Relaxed structures from a DFT study of a kink in the step along [011] on the (100) surface of Ir (Fm-3m); unreconstructed, from the vicinal (11 -2 1) surface with kinks 8.1 Å apart and terraces 9.9 Å wide

They can include metastable forms, forms that only their symmetry keeps from distorting, and reference structures, such as a clean host or a free molecule. Many lattices were held, and may come from another functional.

A slab (23 Ir atoms), relaxed in PBEsol:
23
Lattice="2.712 0 0 1.356 9.6839 0 0 0 23.8" pbc="T T F"
Ir 2.712 9.505 6.166
Ir 1.356 2.465 6.65
Ir 1.356 5.104 7.146
Ir 1.356 7.761 7.542
Ir 2.712 0.789 8.181
Ir 2.712 3.449 8.691
Ir 2.712 6.094 9.179
Ir 2.712 8.73 9.748
Ir 1.356 1.723 10.3
Ir 1.356 4.365 10.839
Ir 1.356 7.016 11.336
Ir 0 0 11.9
Ir 2.712 2.668 12.464
Ir 2.712 5.319 12.961
Ir 2.712 7.961 13.5
Ir 1.356 0.954 14.052
Ir 1.356 3.59 14.621
Ir 1.356 6.235 15.109
Ir 1.356 8.895 15.619
Ir 2.712 1.923 16.258
Ir 2.712 4.579 16.654
Ir 2.712 7.219 17.15
Ir 1.356 0.179 17.634

A slab (72 Ir atoms), relaxed in PBEsol:
72
Lattice="8.5762 0 0 1.7152 9.6268 0 0 0 24.1" pbc="T T F"
Ir 3.801 8.703 6.183
Ir 9.87 9.523 6.338
Ir 5.631 0.736 6.474
Ir 3.02 1.545 6.625
Ir 0.438 2.404 6.793
Ir 6.449 3.243 6.944
Ir 3.869 4.06 7.098
Ir 1.277 4.905 7.267
Ir 7.277 5.745 7.428
Ir 4.704 6.621 7.526
Ir 2.112 7.419 7.64
Ir 8.133 8.271 7.827
Ir 5.616 9.111 7.984
Ir 1.304 0.374 8.256
Ir 7.291 1.217 8.426
Ir 4.728 2.043 8.568
Ir 2.159 2.894 8.738
Ir 8.152 3.731 8.898
Ir 5.572 4.57 9.043
Ir 3.004 5.4 9.193
Ir 8.996 6.245 9.374
Ir 6.418 7.08 9.541
Ir 3.852 7.911 9.73
Ir 9.857 8.747 9.911
Ir 7.287 9.586 10.089
Ir 3.014 0.811 10.267
Ir 0.44 1.652 10.434
Ir 6.447 2.488 10.619
Ir 3.877 3.326 10.777
Ir 1.291 4.168 10.95
Ir 7.281 5.004 11.113
Ir 4.706 5.84 11.269
Ir 2.133 6.676 11.426
Ir 8.131 7.524 11.606
Ir 5.557 8.366 11.781
Ir 2.99 9.199 11.951
Ir 7.302 0.428 12.149
Ir 4.735 1.26 12.319
Ir 2.16 2.102 12.494
Ir 8.158 2.95 12.674
Ir 5.586 3.787 12.831
Ir 3.01 4.623 12.987
Ir 9.001 5.459 13.15
Ir 6.414 6.301 13.323
Ir 3.845 7.139 13.481
Ir 9.851 7.974 13.666
Ir 7.277 8.816 13.833
Ir 3.004 0.041 14.011
Ir 0.435 0.88 14.189
Ir 6.44 1.716 14.37
Ir 3.873 2.547 14.559
Ir 1.295 3.382 14.726
Ir 7.288 4.226 14.907
Ir 4.719 5.057 15.057
Ir 2.139 5.896 15.202
Ir 8.133 6.733 15.362
Ir 5.564 7.584 15.532
Ir 3.001 8.41 15.674
Ir 8.987 9.252 15.844
Ir 4.675 0.515 16.116
Ir 2.159 1.356 16.273
Ir 8.179 2.208 16.46
Ir 5.588 3.006 16.574
Ir 3.015 3.881 16.672
Ir 9.014 4.722 16.833
Ir 6.423 5.567 17.002
Ir 3.842 6.384 17.156
Ir 9.853 7.223 17.307
Ir 7.271 8.082 17.475
Ir 4.66 8.891 17.626
Ir 0.421 0.104 17.762
Ir 6.49 0.923 17.917

A slab (17 Ir atoms), relaxed in PBEsol:
17
Lattice="2.712 0 0 1.356 9.6839 0 0 0 20.6" pbc="T T F"
Ir 1.356 7.783 6.167
Ir 2.712 0.768 6.675
Ir 2.712 3.395 7.178
Ir 2.712 6.04 7.537
Ir 2.712 8.766 8.167
Ir 1.356 1.747 8.726
Ir 1.356 4.392 9.211
Ir 1.356 7.011 9.721
Ir 0 0 10.3
Ir 2.712 2.673 10.879
Ir 2.712 5.291 11.389
Ir 2.712 7.937 11.874
Ir 1.356 0.918 12.433
Ir 1.356 3.644 13.063
Ir 1.356 6.289 13.422
Ir 1.356 8.916 13.925
Ir 2.712 1.901 14.433

A slab (54 Ir atoms), relaxed in PBEsol:
54
Lattice="8.5762 0 0 1.7152 9.6268 0 0 0 21.1" pbc="T T F"
Ir 4.658 6.622 6.213
Ir 2.148 7.45 6.365
Ir 8.187 8.3 6.506
Ir 5.588 9.113 6.663
Ir 1.292 0.346 6.83
Ir 7.302 1.186 6.988
Ir 4.724 2.006 7.152
Ir 2.136 2.844 7.322
Ir 8.138 3.685 7.481
Ir 5.567 4.551 7.571
Ir 2.97 5.355 7.675
Ir 8.986 6.206 7.852
Ir 6.467 7.051 8.011
Ir 3.872 7.938 8.272
Ir 9.854 8.778 8.437
Ir 7.293 9.616 8.6
Ir 3.007 0.839 8.775
Ir 0.425 1.675 8.943
Ir 6.433 2.52 9.105
Ir 3.868 3.35 9.255
Ir 1.291 4.19 9.426
Ir 7.283 5.019 9.586
Ir 4.722 5.846 9.766
Ir 2.145 6.68 9.932
Ir 8.14 7.512 10.108
Ir 5.57 8.37 10.285
Ir 2.997 9.215 10.449
Ir 7.294 0.411 10.651
Ir 4.721 1.256 10.815
Ir 2.151 2.114 10.992
Ir 8.146 2.946 11.168
Ir 5.57 3.781 11.334
Ir 3.008 4.608 11.514
Ir 9 5.437 11.674
Ir 6.423 6.277 11.845
Ir 3.858 7.107 11.995
Ir 9.866 7.951 12.157
Ir 7.284 8.788 12.325
Ir 2.998 0.011 12.5
Ir 0.438 0.849 12.663
Ir 6.42 1.689 12.828
Ir 3.824 2.576 13.089
Ir 1.306 3.421 13.248
Ir 7.322 4.271 13.425
Ir 4.725 5.075 13.529
Ir 2.154 5.942 13.619
Ir 8.156 6.782 13.778
Ir 5.567 7.621 13.948
Ir 2.99 8.44 14.112
Ir 9 9.281 14.27
Ir 4.704 0.514 14.437
Ir 2.104 1.326 14.594
Ir 8.144 2.177 14.735
Ir 5.634 3.004 14.887
